Relaxed structures from a DFT study of interstitial B at the Frank partial of interstitial type in Si (Fd-3m)

They can include metastable forms and reference structures, such as a clean host or a free molecule. Learned potentials proposed many of the starting structures, and made any amorphous part.

The defect in the dipole's cell (BSi624, charge +3), relaxed in r2SCAN:
625
Lattice="20.0514 -20.3168 -0.0005 20.2121 20.3168 -0.0013 0 0 15.3992" pbc="T T T"
Si 25.359 -12.394 0.023
Si 18.656 -9.75 0.019
Si 14.125 -9.156 0.004
Si 20.907 -8.998 0.038
Si 14.143 -6.766 0.041
Si 32.273 -3.906 -0.002
Si 23.319 5.933 0.048
Si 25.547 6.823 0.02
Si 18.803 9.016 0.035
Si 21.049 9.772 0.01
Si 14.347 12.38 0.027
Si 25.374 -10.05 0.058
Si 27.662 -9.533 0.098
Si 27.663 -7.15 0.114
Si 20.939 -6.643 0.073
Si 29.943 -6.621 0.128
Si 16.378 -5.896 0.065
Si 23.224 -5.949 0.093
Si 23.286 -3.562 0.124
Si 16.391 -3.518 0.113
Si 11.808 -2.815 0.118
Si 25.593 -2.833 0.148
Si 18.668 -2.737 0.12
Si 27.519 0.827 0.084
Si 21.025 2.757 0.111
Si 16.453 3.598 0.131
Si 23.293 3.554 0.092
Si 16.498 5.972 0.094
Si 9.776 6.552 0.13
Si 18.775 6.666 0.069
Si 12.048 7.121 0.116
Si 12.045 9.501 0.101
Si 14.331 10.036 0.059
Si 29.971 -4.243 0.199
Si 18.709 -0.366 0.182
Si 25.467 -0.378 0.167
Si 20.978 0.385 0.175
Si 14.168 2.886 0.162
Si 9.76 4.153 0.177
Si 14.182 0.468 0.274
Si 11.921 -0.3 0.424
B 28.971 -0.36 0.479
Si 8.304 -1.341 1.471
Si 6.017 -1.135 1.598
Si 31.504 1.421 1.639
Si 33.767 -1.129 1.706
Si 5.959 1.129 1.666
Si 33.765 1.139 1.677
Si 3.849 1.961 1.744
Si 37.811 1.98 1.745
Si 22.09 18.351 1.736
Si 19.747 -19.145 1.76
Si 17.559 -15.994 1.845
Si 6.389 -4.764 1.839
Si 8.508 -3.637 1.839
Si 35.872 -1.965 1.763
Si 31.186 3.708 1.848
Si 33.315 4.805 1.841
Si 22.136 16.01 1.836
Si 19.941 19.16 1.758
Si 24.115 -16.054 1.876
Si 19.754 -15.2 1.861
Si 13.089 -13.187 1.872
Si 26.441 -13.249 1.948
Si 19.753 -12.869 1.901
Si 15.273 -12.221 1.891
Si 21.988 -12.141 1.922
Si 15.281 -9.865 1.926
Si 10.814 -9.565 1.891
Si 17.51 -9.011 1.946
Si 10.864 -7.187 1.888
Si 33.351 -4.76 1.921
Si 35.645 -4.265 1.882
Si 6.363 4.74 1.905
Si 28.841 7.237 1.885
Si 22.195 9.038 1.939
Si 28.889 9.613 1.889
Si 24.419 9.902 1.918
Si 17.714 12.145 1.921
Si 24.432 12.257 1.884
Si 19.947 12.88 1.896
Si 26.616 13.227 1.863
Si 19.943 15.211 1.857
Si 28.743 -10.448 2.028
Si 22.012 -9.805 1.96
Si 24.288 -9.183 1.983
Si 31.02 -7.531 2.048
Si 24.314 -6.82 2.014
Si 17.53 -6.651 1.985
Si 26.593 -6.208 2.034
Si 12.986 -6.03 1.97
Si 19.794 -5.875 2.001
Si 12.976 -3.595 2.033
Si 19.83 -3.512 2.037
Si 15.236 -2.739 2.045
Si 24.453 2.782 2.021
Si 19.88 3.531 2.036
Si 26.695 3.669 2.017
Si 19.915 5.894 1.997
Si 26.709 6.1 1.953
Si 13.112 6.193 2.045
Si 22.173 6.677 1.975
Si 15.393 6.815 2.017
Si 8.698 7.488 2.04
Si 15.417 9.177 1.986
Si 17.691 9.81 1.958
Si 10.968 10.413 2.031
Si 13.27 13.231 1.955
Si 26.649 -3.799 2.074
Si 22.123 -2.779 2.051
Si 22.142 -0.403 2.094
Si 17.574 0.42 2.115
Si 24.408 0.39 2.14
Si 17.595 2.795 2.058
Si 10.793 3.148 2.136
Si 13.075 3.789 2.079
Si 28.958 -3.314 2.197
Si 15.309 -0.345 2.171
Si 29.038 -0.949 2.408
Si 10.882 0.713 2.423
Si 8.829 -0.073 3.336
Si 30.95 0.025 3.419
Si 5.038 -1.923 3.545
Si 32.618 -1.617 3.649
Si 7.157 1.594 3.585
Si 34.702 1.946 3.621
Si 20.758 -18.339 3.691
Si 2.881 -1.154 3.652
Si 36.857 -1.148 3.689
Si 2.846 1.161 3.671
Si 36.845 1.167 3.683
Si 18.943 18.348 3.694
Si 20.827 -15.996 3.783
Si 23.047 -15.258 3.804
Si 16.468 -15.224 3.775
Si 16.434 -12.902 3.814
Si 23.076 -12.943 3.845
Si 18.646 -12.095 3.83
Si 11.961 -10.225 3.818
Si 9.715 -6.537 3.803
Si 5.187 -4.213 3.755
Si 9.735 -4.146 3.787
Si 32.277 -3.903 3.844
Si 7.44 3.882 3.826
Si 29.959 4.184 3.79
Si 34.509 4.237 3.763
Si 29.986 6.575 3.802
Si 32.126 7.726 3.799
Si 25.58 9.199 3.845
Si 27.742 10.261 3.815
Si 21.056 12.112 3.824
Si 27.79 12.625 3.794
Si 16.627 12.943 3.846
Si 23.267 12.926 3.805
Si 23.23 15.247 3.766
Si 16.657 15.257 3.809
Si 18.872 16.006 3.78
Si 25.359 -12.392 3.873
Si 25.373 -10.048 3.907
Si 18.653 -9.754 3.869
Si 27.661 -9.527 3.948
Si 14.123 -9.162 3.854
Si 20.902 -9.006 3.888
Si 14.143 -6.77 3.891
Si 20.93 -6.655 3.924
Si 23.21 -5.97 3.941
Si 16.379 -5.898 3.913
Si 27.914 2.814 3.901
Si 23.326 5.925 3.902
Si 16.498 5.972 3.944
Si 18.776 6.665 3.92
Si 25.555 6.808 3.883
Si 18.803 9.016 3.885
Si 21.049 9.772 3.861
Si 14.331 10.036 3.91
Si 14.348 12.379 3.881
Si 27.664 -7.142 3.962
Si 29.948 -6.627 4.004
Si 23.258 -3.593 3.975
Si 16.394 -3.519 3.961
Si 25.547 -2.889 3.995
Si 11.808 -2.816 3.968
Si 18.674 -2.738 3.967
Si 18.725 -0.367 4.025
Si 21.004 0.382 4.018
Si 21.037 2.754 3.961
Si 14.168 2.885 4.012
Si 23.309 3.546 3.952
Si 16.454 3.597 3.981
Si 9.758 4.153 4.027
Si 9.775 6.552 3.98
Si 12.046 7.122 3.967
Si 12.044 9.503 3.955
Si 29.977 -4.256 4.081
Si 25.568 -0.465 4.063
Si 27.858 0.259 4.137
Si 14.181 0.467 4.122
Si 11.92 -0.301 4.273
Si 8.301 -1.341 5.321
Si 6.014 -1.134 5.448
Si 31.419 1.34 5.379
Si 5.953 1.129 5.518
Si 33.703 1.138 5.506
Si 19.761 -19.144 5.624
Si 35.885 -1.964 5.625
Si 33.785 -1.125 5.577
Si 3.842 1.96 5.598
Si 37.83 1.983 5.618
Si 22.093 18.354 5.59
Si 19.944 19.161 5.617
Si 24.114 -16.054 5.727
Si 17.558 -15.992 5.697
Si 19.755 -15.199 5.713
Si 13.083 -13.205 5.722
Si 15.266 -12.23 5.742
Si 10.813 -9.572 5.741
Si 10.864 -7.191 5.737
Si 6.388 -4.764 5.689
Si 35.646 -4.264 5.734
Si 8.508 -3.637 5.689
Si 31.189 3.647 5.685
Si 33.305 4.784 5.696
Si 28.837 7.22 5.734
Si 28.89 9.6 5.737
Si 24.433 12.254 5.733
Si 19.946 12.882 5.745
Si 26.616 13.227 5.714
Si 19.944 15.213 5.708
Si 22.136 16.014 5.684
Si 26.44 -13.249 5.798
Si 19.754 -12.868 5.752
Si 21.989 -12.141 5.772
Si 15.278 -9.872 5.777
Si 22.012 -9.805 5.811
Si 24.289 -9.182 5.833
Si 17.506 -9.016 5.797
Si 17.526 -6.655 5.835
Si 12.986 -6.032 5.819
Si 33.351 -4.755 5.767
Si 26.74 3.593 5.834
Si 6.362 4.741 5.755
Si 19.917 5.891 5.846
Si 26.725 6.043 5.794
Si 22.176 6.674 5.825
Si 22.196 9.035 5.788
Si 15.416 9.176 5.835
Si 17.69 9.81 5.807
Si 24.421 9.897 5.767
Si 17.715 12.145 5.772
Si 13.269 13.235 5.807
Si 28.742 -10.446 5.877
Si 31.019 -7.534 5.911
Si 24.313 -6.819 5.864
Si 26.595 -6.205 5.887
Si 19.789 -5.88 5.851
Si 26.634 -3.797 5.918
Si 12.977 -3.597 5.882
Si 19.824 -3.517 5.889
Si 22.113 -2.787 5.901
Si 15.238 -2.74 5.893
Si 22.152 -0.41 5.942
Si 24.478 2.75 5.868
Si 17.598 2.793 5.906
Si 19.884 3.528 5.883
Si 13.074 3.787 5.927
Si 13.112 6.19 5.893
Si 15.392 6.815 5.866
Si 8.697 7.488 5.89
Si 10.968 10.409 5.89
Si 28.917 -3.172 5.988
Si 15.314 -0.346 6.017
Si 17.581 0.418 5.958
Si 24.427 0.352 5.972
Si 10.792 3.148 5.985
Si 28.831 -0.725 6.245
Si 10.882 0.712 6.271
Si 8.83 -0.072 7.183
Si 30.863 0.054 7.226
Si 5.037 -1.921 7.397
Si 7.159 1.594 7.432
Si 32.548 -1.599 7.47
Si 2.88 -1.154 7.508
Si 36.859 -1.147 7.549
Si 2.844 1.16 7.531
Si 36.811 1.168 7.529
Si 34.656 1.935 7.454
Si 20.756 -18.339 7.558
Si 20.827 -15.996 7.635
Si 16.462 -15.229 7.628
Si 5.185 -4.211 7.604
Si 9.736 -4.148 7.635
Si 29.964 4.164 7.631
Si 34.504 4.229 7.616
Si 29.989 6.559 7.647
Si 32.123 7.721 7.648
Si 27.791 12.621 7.641
Si 23.262 12.934 7.648
Si 23.227 15.253 7.614
Si 18.873 16.006 7.631
Si 18.944 18.349 7.552
Si 23.047 -15.258 7.655
Si 16.43 -12.906 7.664
Si 23.076 -12.943 7.695
Si 25.36 -12.391 7.724
Si 18.643 -12.098 7.68
Si 11.96 -10.23 7.667
Si 18.651 -9.757 7.719
Si 14.121 -9.165 7.704
Si 20.899 -9.008 7.738
Si 14.142 -6.773 7.741
Si 9.715 -6.539 7.651
Si 32.264 -3.89 7.682
Si 7.44 3.882 7.676
Si 23.33 5.914 7.747
Si 25.565 6.786 7.715
Si 18.801 9.016 7.733
Si 25.583 9.184 7.688
Si 21.045 9.775 7.707
Si 27.742 10.255 7.661
Si 21.054 12.115 7.673
Si 14.35 12.379 7.729
Si 16.629 12.943 7.697
Si 16.659 15.257 7.659
Si 25.374 -10.046 7.757
Si 27.664 -9.525 7.798
Si 27.66 -7.14 7.811
Si 20.927 -6.657 7.774
Si 29.93 -6.571 7.833
Si 23.206 -5.971 7.791
Si 16.376 -5.9 7.764
Si 23.251 -3.595 7.826
Si 16.391 -3.521 7.811
Si 25.537 -2.888 7.849
Si 11.809 -2.817 7.816
Si 18.669 -2.74 7.817
Si 21.039 2.749 7.806
Si 27.895 2.824 7.789
Si 23.316 3.532 7.787
Si 16.451 3.597 7.827
Si 16.496 5.971 7.792
Si 9.775 6.551 7.829
Si 18.772 6.666 7.765
Si 12.048 7.115 7.817
Si 12.047 9.492 7.803
Si 14.332 10.035 7.76
Si 29.947 -4.165 7.883
Si 25.525 -0.464 7.944
Si 18.721 -0.369 7.873
Si 20.999 0.377 7.859
Si 14.167 2.884 7.859
Si 9.759 4.152 7.877
Si 14.181 0.466 7.968
Si 11.92 -0.301 8.12
Si 27.781 0.301 8.11
Si 8.306 -1.34 9.169
Si 31.368 1.337 9.223
Si 6.019 -1.135 9.298
Si 33.656 1.14 9.35
Si 33.73 -1.124 9.408
Si 5.963 1.129 9.368
Si 3.854 1.962 9.448
Si 22.089 18.352 9.445
Si 19.729 -19.144 9.481
Si 17.554 -15.997 9.548
Si 6.389 -4.762 9.536
Si 8.509 -3.636 9.536
Si 35.842 -1.955 9.466
Si 37.786 1.977 9.476
Si 31.179 3.645 9.54
Si 33.299 4.78 9.548
Si 22.135 16.011 9.537
Si 19.939 19.16 9.475
Si 24.116 -16.053 9.577
Si 19.751 -15.202 9.564
Si 13.081 -13.208 9.571
Si 26.441 -13.249 9.648
Si 19.75 -12.871 9.602
Si 15.264 -12.232 9.591
Si 21.986 -12.143 9.623
Si 15.276 -9.874 9.627
Si 10.812 -9.572 9.589
Si 17.504 -9.018 9.647
Si 10.864 -7.192 9.586
Si 33.348 -4.752 9.603
Si 35.641 -4.26 9.577
Si 6.364 4.741 9.605
Si 28.839 7.216 9.579
Si 22.192 9.039 9.63
Si 28.891 9.598 9.584
Si 24.412 9.913 9.594
Si 17.714 12.145 9.624
Si 24.429 12.265 9.571
Si 19.947 12.882 9.597
Si 13.267 13.237 9.65
Si 26.615 13.23 9.558
Si 19.942 15.212 9.561
Si 28.743 -10.448 9.725
Si 22.01 -9.807 9.66
Si 24.287 -9.184 9.683
Si 31.016 -7.529 9.726
Si 24.309 -6.821 9.714
Si 17.524 -6.656 9.685
Si 26.59 -6.209 9.737
Si 12.986 -6.033 9.668
Si 19.787 -5.882 9.702
Si 12.976 -3.598 9.732
Si 19.818 -3.519 9.74
Si 15.236 -2.741 9.743
Si 24.46 2.756 9.723
Si 19.875 3.53 9.722
Si 26.719 3.613 9.699
Si 19.911 5.893 9.689
Si 26.716 6.06 9.65
Si 13.113 6.189 9.744
Si 22.168 6.678 9.66
Si 15.393 6.814 9.716
Si 8.698 7.488 9.739
Si 15.417 9.176 9.685
Si 17.691 9.81 9.658
Si 10.967 10.412 9.723
Si 26.624 -3.801 9.767
Si 28.901 -3.163 9.841
Si 22.106 -2.788 9.752
Si 22.121 -0.411 9.799
Si 17.57 0.418 9.801
Si 24.383 0.359 9.833
Si 17.592 2.793 9.751
Si 10.793 3.147 9.835
Si 13.075 3.786 9.777
Si 15.307 -0.347 9.864
Si 10.885 0.712 10.12
Si 28.798 -0.713 10.169
Si 8.834 -0.074 11.034
Si 30.838 0.061 11.096
Si 5.043 -1.924 11.245
Si 32.519 -1.601 11.324
Si 7.164 1.593 11.284
Si 34.579 1.92 11.328
Si 20.763 -18.338 11.394
Si 2.888 -1.155 11.354
Si 36.822 -1.149 11.397
Si 2.85 1.159 11.373
Si 36.754 1.166 11.391
Si 18.916 18.351 11.4
Si 20.829 -15.996 11.483
Si 23.048 -15.257 11.505
Si 16.459 -15.234 11.477
Si 16.426 -12.91 11.514
Si 23.076 -12.943 11.545
Si 18.64 -12.1 11.53
Si 11.961 -10.226 11.516
Si 9.715 -6.535 11.498
Si 5.188 -4.215 11.453
Si 9.736 -4.145 11.484
Si 32.274 -3.9 11.526
Si 7.442 3.882 11.525
Si 29.959 4.174 11.485
Si 34.498 4.222 11.467
Si 29.991 6.57 11.497
Si 25.528 6.856 11.53
Si 32.125 7.725 11.496
Si 25.566 9.23 11.519
Si 27.74 10.267 11.502
Si 21.057 12.111 11.522
Si 27.79 12.629 11.487
Si 16.624 12.947 11.546
Si 23.268 12.925 11.5
Si 23.231 15.246 11.465
Si 16.649 15.263 11.508
Si 18.865 16.008 11.481
Si 25.359 -12.393 11.573
Si 25.373 -10.049 11.606
Si 18.649 -9.759 11.569
Si 27.661 -9.532 11.648
Si 14.122 -9.163 11.553
Si 20.899 -9.009 11.588
Si 14.142 -6.772 11.591
Si 20.925 -6.659 11.625
Si 23.205 -5.972 11.642
Si 16.376 -5.9 11.614
Si 23.283 3.557 11.621
Si 23.313 5.937 11.587
Si 16.498 5.971 11.642
Si 18.775 6.664 11.616
Si 18.803 9.014 11.583
Si 12.045 9.502 11.647
Si 21.049 9.772 11.557
Si 14.331 10.038 11.608
Si 14.345 12.382 11.576
Si 27.66 -7.148 11.656
Si 29.939 -6.623 11.661
Si 29.97 -4.242 11.674
Si 23.242 -3.597 11.678
Si 16.389 -3.521 11.662
Si 25.529 -2.891 11.697
Si 11.809 -2.815 11.666
Si 18.667 -2.739 11.669
Si 18.697 -0.368 11.72
Si 20.96 0.385 11.701
Si 21.017 2.757 11.65
Si 14.168 2.885 11.711
Si 27.869 2.867 11.661
Si 16.453 3.597 11.678
Si 9.761 4.153 11.726
Si 9.776 6.552 11.679
Si 12.048 7.121 11.664
Si 25.472 -0.471 11.799
Si 14.183 0.467 11.82
Si 11.922 -0.3 11.971
Si 27.711 0.318 12.027
Si 8.307 -1.342 13.021
Si 6.02 -1.135 13.148
Si 31.239 1.297 13.145
Si 5.962 1.128 13.216
Si 33.562 1.131 13.238
Si 19.747 -19.146 13.312
Si 35.811 -1.948 13.322
Si 33.684 -1.13 13.277
Si 3.852 1.961 13.294
Si 37.81 1.979 13.297
Si 22.092 18.349 13.286
Si 19.943 19.159 13.309
Si 24.116 -16.054 13.426
Si 17.559 -15.995 13.395
Si 19.755 -15.199 13.412
Si 13.078 -13.206 13.421
Si 15.263 -12.232 13.441
Si 10.813 -9.561 13.436
Si 10.863 -7.184 13.434
Si 6.39 -4.764 13.388
Si 35.632 -4.256 13.43
Si 8.509 -3.638 13.387
Si 31.173 3.639 13.389
Si 33.297 4.778 13.394
Si 28.838 7.248 13.419
Si 28.888 9.62 13.429
Si 24.432 12.257 13.43
Si 19.947 12.88 13.445
Si 26.617 13.227 13.41
Si 19.942 15.211 13.406
Si 22.136 16.008 13.385
Si 26.441 -13.25 13.497
Si 19.754 -12.867 13.451
Si 21.99 -12.138 13.472
Si 15.277 -9.873 13.476
Si 22.014 -9.801 13.51
Si 24.294 -9.178 13.534
Si 17.505 -9.017 13.496
Si 17.525 -6.655 13.536
Si 12.986 -6.029 13.518
Si 33.34 -4.753 13.463
Si 26.624 3.785 13.456
Si 6.364 4.74 13.454
Si 19.913 5.894 13.544
Si 26.675 6.171 13.452
Si 22.17 6.679 13.518
Si 22.194 9.039 13.485
Si 15.417 9.177 13.534
Si 17.692 9.809 13.506
Si 24.419 9.903 13.459
Si 17.714 12.144 13.47
Si 13.266 13.236 13.502
Si 28.743 -10.45 13.576
Si 31.016 -7.532 13.583
Si 24.317 -6.81 13.564
Si 26.608 -6.208 13.588
Si 19.788 -5.879 13.552
Si 26.64 -3.786 13.611
Si 12.975 -3.595 13.582
Si 19.821 -3.517 13.592
Si 28.982 -3.321 13.642
Si 22.109 -2.779 13.605
Si 15.236 -2.739 13.594
Si 22.073 -0.401 13.635
Si 24.305 0.393 13.647
Si 17.593 2.795 13.606
Si 24.421 2.795 13.552
Si 19.876 3.531 13.58
Si 13.075 3.788 13.627
Si 13.113 6.193 13.593
Si 15.393 6.815 13.565
Si 8.698 7.486 13.589
Si 10.967 10.411 13.576
Si 15.309 -0.345 13.72
Si 17.573 0.42 13.661
Si 10.794 3.148 13.685
Si 28.792 -0.95 13.988
Si 10.885 0.713 13.971
Si 8.833 -0.073 14.885
Si 5.04 -1.924 15.094
Si 7.162 1.593 15.133
Si 34.643 1.938 15.128
Si 20.762 -18.339 15.238
Si 32.508 -1.605 15.217
Si 2.883 -1.156 15.201
Si 36.845 -1.149 15.229
Si 30.832 0.095 15.153
Si 2.849 1.159 15.22
Si 36.801 1.167 15.209
Si 18.934 18.348 15.237
Si 20.829 -15.997 15.331
Si 16.466 -15.227 15.324
Si 5.187 -4.215 15.303
Si 9.736 -4.146 15.336
Si 29.988 4.246 15.321
Si 34.507 4.232 15.309
Si 29.997 6.619 15.344
Si 32.134 7.748 15.346
Si 27.791 12.626 15.342
Si 23.23 15.246 15.315
Si 18.869 16.005 15.328
Si 23.047 -15.258 15.353
Si 16.433 -12.903 15.362
Si 23.076 -12.944 15.394
Si 18.646 -12.093 15.379
Si 11.964 -10.21 15.365
Si 9.715 -6.536 15.351
Si 27.803 3.172 15.367
Si 7.442 3.882 15.375
Si 25.575 9.209 15.393
Si 27.742 10.262 15.36
Si 21.056 12.112 15.373
Si 16.626 12.945 15.393
Si 23.267 12.926 15.353
Si 16.653 15.26 15.354
